Relaxed surfaces of Ir5Si3 (R-3m)

Miller indices refer to the conventional cell with roughly a = 4.0 Å, c = 25.2 Å. A slab's termination, or an adsorbate's site, needn't be the most stable one. Unless it was free, the lattice is the bulk crystal's, which may come from another functional.

A (1 0 -1 10) slab (25 Ir and 15 Si atoms), relaxed in r2SCAN:
40
Lattice="3.9823 0 0 0 14.2088 0 0 0 22.7442" pbc="T T F"
Ir 1.991 8.83 7.244
Si 0 10.314 7.151
Ir 1.991 0.41 7.362
Si 0 1.836 7.417
Ir 1.991 3.328 7.422
Ir 1.991 5.918 7.433
Si 0 7.277 7.444
Ir 1.991 11.657 7.376
Si 1.991 13.206 9.203
Ir 0 8.826 9.305
Ir 0 11.703 9.32
Ir 0 0.325 9.375
Ir 0 3.189 9.384
Ir 0 5.995 9.448
Si 1.991 10.133 9.377
Si 1.991 4.591 9.47
Si 0 1.803 11.26
Ir 1.991 8.762 11.32
Ir 1.991 11.62 11.315
Ir 1.991 0.257 11.372
Ir 1.991 3.103 11.429
Ir 1.991 5.961 11.425
Si 0 7.362 11.372
Si 0 12.92 11.484
Ir 0 8.729 13.296
Si 1.991 10.132 13.274
Ir 0 0.189 13.369
Ir 0 3.02 13.424
Si 1.991 4.59 13.367
Ir 0 5.897 13.44
Ir 0 11.534 13.36
Si 1.991 1.518 13.541
Si 0 7.446 15.3
Ir 1.991 8.806 15.311
Ir 1.991 11.395 15.322
Si 0 12.887 15.327
Ir 1.991 0.105 15.383
Ir 1.991 3.067 15.368
Ir 1.991 5.893 15.5
Si 0 4.41 15.593

A (1 0 -1 10) slab with H2O added as an adsorbate (2 H, 50 Ir, 1 O and 30 Si atoms), relaxed in r2SCAN with the first 46 atoms held:
83
Lattice="7.9646 0 0 0 14.2088 0 0 0 22.7442" pbc="T T F"
Si 0 10.314 5.901
Si 3.982 10.314 5.901
Ir 1.991 8.83 5.994
Ir 5.973 8.83 5.994
Ir 1.991 0.41 6.112
Ir 5.973 0.41 6.112
Ir 1.991 11.657 6.126
Ir 5.973 11.657 6.126
Si 0 1.836 6.167
Si 3.982 1.836 6.167
Ir 1.991 3.328 6.172
Ir 5.973 3.328 6.172
Ir 1.991 5.918 6.183
Ir 5.973 5.918 6.183
Si 0 7.277 6.194
Si 3.982 7.277 6.194
Si 1.991 13.206 7.953
Si 5.973 13.206 7.953
Ir 0 0.325 8.125
Ir 3.982 0.325 8.125
Ir 0 3.189 8.134
Ir 3.982 3.189 8.134
Ir 0 8.826 8.055
Ir 3.982 8.826 8.055
Si 1.991 10.133 8.127
Si 5.973 10.133 8.127
Ir 0 11.703 8.07
Ir 3.982 11.703 8.07
Si 1.991 4.591 8.22
Si 5.973 4.591 8.22
Ir 0 5.995 8.198
Ir 3.982 5.995 8.198
Si 0 1.803 10.01
Si 3.982 1.803 10.01
Ir 1.991 0.257 10.122
Ir 5.973 0.257 10.122
Si 0 7.362 10.122
Si 3.982 7.362 10.122
Ir 1.991 8.762 10.07
Ir 5.973 8.762 10.07
Ir 1.991 11.62 10.065
Ir 5.973 11.62 10.065
Ir 1.991 3.103 10.179
Ir 5.973 3.103 10.179
Ir 1.991 5.961 10.175
Ir 5.973 5.961 10.175
Si 0.002 12.919 10.232
Si 3.981 12.919 10.232
Ir 0.001 8.728 12.046
Ir 3.981 8.728 12.046
Si 1.991 10.126 12.021
Si 5.973 10.133 12.024
Ir 0.017 0.179 12.12
Ir 3.965 0.179 12.12
Si 1.991 4.594 12.108
Si 5.973 4.583 12.117
Ir 0 11.53 12.108
Ir 3.982 11.53 12.108
Ir 0.002 3.01 12.175
Ir 3.98 3.01 12.175
Ir 3.985 5.896 12.194
Ir 7.962 5.896 12.194
Si 1.991 1.501 12.342
Si 5.973 1.51 12.278
Ir 1.991 11.406 14.04
Ir 5.973 0.12 14.13
Ir 5.973 3.049 14.123
Ir 1.991 3.107 14.118
Si 0.007 7.449 14.053
Si 3.976 7.449 14.053
Ir 1.991 8.813 14.073
Ir 5.973 8.806 14.055
Ir 5.973 11.403 14.075
Si 0 12.901 14.066
Si 3.982 12.901 14.066
Ir 1.991 0.129 14.236
Si 3.992 4.41 14.346
Si 7.955 4.41 14.346
Ir 1.991 5.904 14.253
Ir 5.973 5.889 14.257
O 1.991 0.561 16.512
H 1.228 1.149 16.596
H 2.755 1.149 16.596

A (1 0 -1 10) slab with NH3 added as an adsorbate (3 H, 50 Ir, 1 N and 30 Si atoms), relaxed in r2SCAN with the first 46 atoms held:
84
Lattice="7.9646 0 0 0 14.2088 0 0 0 22.7442" pbc="T T F"
Si 0 10.314 5.901
Si 3.982 10.314 5.901
Ir 1.991 8.83 5.994
Ir 5.973 8.83 5.994
Ir 1.991 0.41 6.112
Ir 5.973 0.41 6.112
Ir 1.991 11.657 6.126
Ir 5.973 11.657 6.126
Si 0 1.836 6.167
Si 3.982 1.836 6.167
Ir 1.991 3.328 6.172
Ir 5.973 3.328 6.172
Ir 1.991 5.918 6.183
Ir 5.973 5.918 6.183
Si 0 7.277 6.194
Si 3.982 7.277 6.194
Si 1.991 13.206 7.953
Si 5.973 13.206 7.953
Ir 0 0.325 8.125
Ir 3.982 0.325 8.125
Ir 0 3.189 8.134
Ir 3.982 3.189 8.134
Ir 0 8.826 8.055
Ir 3.982 8.826 8.055
Si 1.991 10.133 8.127
Si 5.973 10.133 8.127
Ir 0 11.703 8.07
Ir 3.982 11.703 8.07
Si 1.991 4.591 8.22
Si 5.973 4.591 8.22
Ir 0 5.995 8.198
Ir 3.982 5.995 8.198
Si 0 1.803 10.01
Si 3.982 1.803 10.01
Ir 1.991 0.257 10.122
Ir 5.973 0.257 10.122
Si 0 7.362 10.122
Si 3.982 7.362 10.122
Ir 1.991 8.762 10.07
Ir 5.973 8.762 10.07
Ir 1.991 11.62 10.065
Ir 5.973 11.62 10.065
Ir 1.991 3.103 10.179
Ir 5.973 3.103 10.179
Ir 1.991 5.961 10.175
Ir 5.973 5.961 10.175
Si 0.003 12.921 10.232
Si 3.981 12.92 10.233
Ir 0.001 8.727 12.046
Ir 3.98 8.727 12.047
Si 1.991 10.123 12.019
Si 5.973 10.131 12.025
Ir 0.022 0.179 12.124
Ir 3.955 0.177 12.123
Si 1.99 4.595 12.107
Si 5.973 4.582 12.117
Ir 0 11.529 12.107
Ir 3.983 11.528 12.109
Ir 0.003 3.006 12.176
Ir 3.979 3.007 12.175
Ir 3.985 5.895 12.195
Ir 7.961 5.895 12.195
Si 5.971 1.509 12.273
Si 1.991 1.499 12.368
Ir 1.993 11.404 14.036
Ir 5.975 0.124 14.129
Ir 5.972 3.047 14.12
Ir 1.993 3.126 14.118
Si 3.973 7.449 14.054
Si 0.008 7.45 14.053
Ir 1.99 8.815 14.076
Ir 5.973 8.805 14.055
Ir 5.978 11.403 14.08
Si 3.996 12.899 14.068
Si 7.962 12.901 14.062
Ir 2.008 0.099 14.278
Si 3.996 4.417 14.348
Si 7.95 4.412 14.348
Ir 1.99 5.911 14.252
Ir 5.973 5.891 14.258
N 1.88 0.496 16.401
H 1.021 1.001 16.589
H 2.656 1.088 16.676
H 1.894 13.861 16.962

A (11-20) slab (25 Ir and 15 Si atoms), relaxed in r2SCAN:
40
Lattice="6.8976 0 0 2.2992 8.3506 0 0 0 22.2846" pbc="T T F"
Si 2.254 1.026 7.15
Si 6.943 7.324 7.15
Ir 4.551 1.584 7.176
Ir 2.271 3.415 7.21
Si 4.598 4.175 7.219
Ir 6.926 4.935 7.21
Ir 4.646 6.766 7.176
Ir 0 0 7.285
Si 5.76 1.026 9.143
Si 3.437 7.325 9.143
Ir 3.449 0 9.194
Ir 1.178 1.704 9.177
Ir 5.742 3.365 9.164
Si 1.15 4.175 9.198
Ir 3.455 4.986 9.164
Ir 8.018 6.647 9.177
Ir 0 0 11.142
Si 2.319 1.02 11.142
Ir 4.615 1.678 11.142
Ir 2.322 3.374 11.142
Si 4.598 4.175 11.142
Ir 6.875 4.977 11.142
Ir 4.582 6.673 11.142
Si 6.878 7.331 11.142
Ir 3.449 0 13.091
Si 5.76 1.026 13.141
Ir 1.178 1.704 13.108
Ir 5.742 3.365 13.121
Si 1.15 4.175 13.086
Ir 3.455 4.986 13.121
Ir 8.018 6.647 13.108
Si 3.437 7.325 13.141
Ir 0 0 15
Si 2.254 1.026 15.135
Ir 4.551 1.584 15.108
Ir 2.271 3.415 15.075
Si 4.598 4.175 15.066
Ir 6.926 4.935 15.075
Ir 4.646 6.766 15.108
Si 6.943 7.324 15.135

A (11-20) slab with H2O added as an adsorbate (2 H, 25 Ir, 1 O and 15 Si atoms), relaxed in r2SCAN with the first 24 atoms held:
43
Lattice="6.8976 0 0 2.2992 8.3506 0 0 0 22.2846" pbc="T T F"
Si 2.254 1.026 5.9
Ir 4.551 1.584 5.926
Ir 4.646 6.766 5.926
Si 6.943 7.324 5.9
Ir 0 0 6.035
Ir 2.271 3.415 5.96
Si 4.598 4.175 5.969
Ir 6.926 4.935 5.96
Ir 3.449 0 7.944
Si 5.76 1.026 7.893
Ir 1.178 1.704 7.927
Ir 5.742 3.365 7.914
Si 1.15 4.175 7.948
Ir 3.455 4.986 7.914
Ir 8.018 6.647 7.927
Si 3.437 7.325 7.893
Ir 0 0 9.892
Si 2.319 1.02 9.892
Ir 4.615 1.678 9.892
Ir 2.322 3.374 9.892
Si 4.598 4.175 9.892
Ir 6.875 4.977 9.892
Ir 4.582 6.673 9.892
Si 6.878 7.331 9.892
Ir 1.174 1.696 11.847
Ir 5.749 3.366 11.848
Si 1.155 4.177 11.838
Si 5.746 1.034 11.865
Ir 3.461 4.99 11.882
Ir 8.038 6.641 11.858
Si 3.463 7.329 11.936
Ir 5.742 8.336 11.866
Ir 6.824 0.07 13.746
Ir 4.555 1.621 13.846
Ir 2.254 3.425 13.841
Si 4.589 4.115 13.786
Ir 6.893 4.924 13.816
Si 2.258 1.038 13.878
Si 6.934 7.297 13.871
Ir 4.608 6.901 13.994
H 3.091 5.396 15.647
O 3.507 6.251 15.871
H 2.763 6.873 15.92

A (11-20) slab with NH3 added as an adsorbate (3 H, 25 Ir, 1 N and 15 Si atoms), relaxed in r2SCAN with the first 24 atoms held:
44
Lattice="6.8976 0 0 2.2992 8.3506 0 0 0 22.2846" pbc="T T F"
Si 2.254 1.026 5.9
Ir 4.551 1.584 5.926
Ir 4.646 6.766 5.926
Si 6.943 7.324 5.9
Ir 0 0 6.035
Ir 2.271 3.415 5.96
Si 4.598 4.175 5.969
Ir 6.926 4.935 5.96
Ir 3.449 0 7.944
Si 5.76 1.026 7.893
Ir 1.178 1.704 7.927
Ir 5.742 3.365 7.914
Si 1.15 4.175 7.948
Ir 3.455 4.986 7.914
Ir 8.018 6.647 7.927
Si 3.437 7.325 7.893
Ir 0 0 9.892
Si 2.319 1.02 9.892
Ir 4.615 1.678 9.892
Ir 2.322 3.374 9.892
Si 4.598 4.175 9.892
Ir 6.875 4.977 9.892
Ir 4.582 6.673 9.892
Si 6.878 7.331 9.892
Ir 1.175 1.696 11.846
Ir 5.747 3.364 11.846
Si 1.15 4.179 11.837
Si 5.75 1.03 11.868
Ir 3.459 4.992 11.882
Ir 8.039 6.641 11.86
Si 3.467 7.331 11.945
Ir 5.741 8.334 11.867
Ir 6.823 0.069 13.75
Ir 4.551 1.634 13.841
Ir 2.233 3.42 13.838
Si 4.577 4.116 13.78
Ir 6.878 4.931 13.812
Si 2.259 1.037 13.876
Si 6.936 7.305 13.87
Ir 4.615 6.911 14.027
H 2.765 5.884 15.664
N 3.653 6.327 15.898
H 4.209 5.658 16.419
H 3.46 7.128 16.487

A (0001) slab (20 Ir and 12 Si atoms), relaxed in r2SCAN:
32
Lattice="3.9823 0 0 0 6.8976 0 0 0 31.0213" pbc="T T F"
Ir 0 0.022 7.419
Si 1.991 5.804 8.137
Si 0 2.272 8.231
Ir 0 4.566 8.84
Ir 1.991 1.206 8.948
Ir 1.991 5.744 10.543
Ir 0 2.316 10.582
Si 0 4.604 11.313
Si 1.991 1.158 11.36
Ir 1.991 3.473 12.13
Ir 0 6.886 12.129
Ir 1.991 1.152 13.831
Ir 0 4.599 13.854
Si 0 0.004 14.477
Si 1.991 3.446 14.481
Ir 0 2.29 15.509
Ir 1.991 5.757 15.512
Si 1.991 1.145 16.544
Si 0 4.601 16.54
Ir 1.991 3.448 17.167
Ir 0 6.895 17.191
Ir 1.991 1.161 18.892
Ir 0 4.575 18.891
Si 1.991 3.443 19.709
Si 0 6.889 19.662
Ir 1.991 5.731 20.439
Ir 0 2.303 20.478
Ir 0 6.841 22.073
Ir 1.991 3.481 22.182
Si 1.991 5.775 22.79
Si 0 2.243 22.884
Ir 1.991 1.127 23.602

A (0001) slab with H2O added as an adsorbate (2 H, 40 Ir, 1 O and 24 Si atoms), relaxed in r2SCAN with the first 34 atoms held:
67
Lattice="3.9823 6.8976 0 -3.9823 6.8976 0 0 0 31.0213" pbc="T T F"
Ir 0 0.022 6.169
Ir 0 6.92 6.169
Si -1.991 5.804 6.887
Si 1.991 5.804 6.887
Si 0 2.272 6.981
Si 0 9.17 6.981
Ir 0 4.566 7.59
Ir 0 11.464 7.59
Ir -1.991 8.103 7.698
Ir 1.991 8.103 7.698
Ir 0 2.316 9.332
Ir -1.991 5.744 9.293
Ir 1.991 5.744 9.293
Ir 0 9.214 9.332
Si 0 4.604 10.063
Si -1.991 8.056 10.11
Si 1.991 8.056 10.11
Si 0 11.501 10.063
Ir -1.991 3.473 10.88
Ir 1.991 3.473 10.88
Ir 0 6.886 10.879
Ir 0 13.784 10.879
Ir 0 4.599 12.604
Ir -1.991 8.049 12.581
Ir 1.991 8.049 12.581
Ir 0 11.496 12.604
Si 0 0.004 13.227
Si 0 6.902 13.227
Si -1.991 10.344 13.231
Si 1.991 10.344 13.231
Ir 0 2.29 14.259
Ir -1.991 5.757 14.262
Ir 1.991 5.757 14.262
Ir 0 9.188 14.259
Si -0.001 4.6 15.293
Si -1.992 8.043 15.296
Si 1.99 8.045 15.292
Si 0.001 11.499 15.289
Ir 1.991 3.45 15.921
Ir -0.001 6.897 15.94
Ir 3.98 6.897 15.939
Ir 1.989 10.347 15.917
Ir -0.004 4.575 17.644
Ir -1.995 8.06 17.644
Ir 1.992 8.065 17.635
Ir -0.003 11.478 17.641
Si 0.001 6.894 18.409
Si 3.98 6.894 18.415
Si 1.989 3.446 18.464
Si 1.988 10.345 18.463
Ir -0.003 2.305 19.238
Ir -1.988 5.736 19.2
Ir 1.994 5.738 19.186
Ir -0.003 9.208 19.229
Ir 0.011 6.869 20.823
Ir 0.004 13.737 20.832
Ir 1.992 3.494 20.943
Ir 1.974 10.37 20.949
Si 1.98 5.787 21.53
Si -0.016 2.25 21.63
Si -1.978 5.777 21.553
Si 0.004 9.159 21.644
Ir -1.998 8.037 22.33
Ir 1.973 8.004 22.434
H 0.035 0.772 24.09
O 3.088 7.607 24.395
H 2.966 6.678 24.627

A (0001) slab with NH3 added as an adsorbate (3 H, 40 Ir, 1 N and 24 Si atoms), relaxed in r2SCAN with the first 34 atoms held:
68
Lattice="3.9823 6.8976 0 -3.9823 6.8976 0 0 0 31.0213" pbc="T T F"
Ir 0 0.022 6.169
Ir 0 6.92 6.169
Si -1.991 5.804 6.887
Si 1.991 5.804 6.887
Si 0 2.272 6.981
Si 0 9.17 6.981
Ir 0 4.566 7.59
Ir 0 11.464 7.59
Ir -1.991 8.103 7.698
Ir 1.991 8.103 7.698
Ir 0 2.316 9.332
Ir -1.991 5.744 9.293
Ir 1.991 5.744 9.293
Ir 0 9.214 9.332
Si 0 4.604 10.063
Si -1.991 8.056 10.11
Si 1.991 8.056 10.11
Si 0 11.501 10.063
Ir -1.991 3.473 10.88
Ir 1.991 3.473 10.88
Ir 0 6.886 10.879
Ir 0 13.784 10.879
Ir 0 4.599 12.604
Ir -1.991 8.049 12.581
Ir 1.991 8.049 12.581
Ir 0 11.496 12.604
Si 0 0.004 13.227
Si 0 6.902 13.227
Si -1.991 10.344 13.231
Si 1.991 10.344 13.231
Ir 0 2.29 14.259
Ir -1.991 5.757 14.262
Ir 1.991 5.757 14.262
Ir 0 9.188 14.259
Si -0.001 4.601 15.294
Si -1.993 8.043 15.297
Si 1.99 8.045 15.29
Si 0.001 11.499 15.29
Ir 1.992 3.45 15.922
Ir -0.001 6.897 15.94
Ir 3.98 6.897 15.94
Ir 1.99 10.346 15.916
Ir -0.006 4.576 17.644
Ir -1.996 8.064 17.644
Ir 1.993 8.063 17.633
Ir -0.001 11.478 17.641
Si 0 6.897 18.406
Si 3.981 6.893 18.415
Si 1.988 3.45 18.462
Si 1.988 10.343 18.461
Ir -0.003 2.303 19.24
Ir -1.99 5.735 19.196
Ir 1.993 5.741 19.187
Ir -0.005 9.21 19.23
Ir 0.008 6.875 20.821
Ir 0.01 13.734 20.835
Ir 1.976 10.367 20.949
Ir 1.986 3.504 20.95
Si 1.979 5.792 21.523
Si 0.002 2.249 21.631
Si -1.976 5.774 21.552
Si -0.016 9.181 21.644
Ir -1.981 8.025 22.339
Ir 1.978 8.032 22.411
H 3.705 7.073 24.166
N 2.796 7.503 24.329
H 2.202 6.852 24.829
H 2.935 8.329 24.898
